Relaxed point defects in MgNi4Sb2 (I4/mcm)

Each is one defect in a periodic cell, named by the atoms that it adds and removes. Nearby atoms may have rearranged, and its site needn't be the most stable one. Unless it was free, the lattice is the bulk crystal's, which may come from another functional.

One interstitial C atom (CMg2Ni8Sb4), relaxed in r2SCAN with the lattice free:
15
Lattice="6.8121 8.3295 -0.6941 9.8662 12.4597 2.4352 -6.2869 -17.1573 0.7693" pbc="T T T"
Ni 5.33 4.05 -0.124
Sb 4.862 1.485 0.26
Sb 2.345 -1.653 0.628
Mg -3.705 -13.746 0.762
Ni 4.856 -1.171 0.891
Ni 2.483 0.788 0.917
Ni 6.823 5.874 0.897
C 0.404 -4.334 1.002
Sb 11.05 13.542 1.143
Mg 0.481 -8.425 1.432
Ni 6.741 2.738 1.588
Ni 2.011 -3.943 2.006
Ni 11.101 8.855 1.981
Sb 8.544 10.694 1.988
Ni 10.12 6.576 2.259
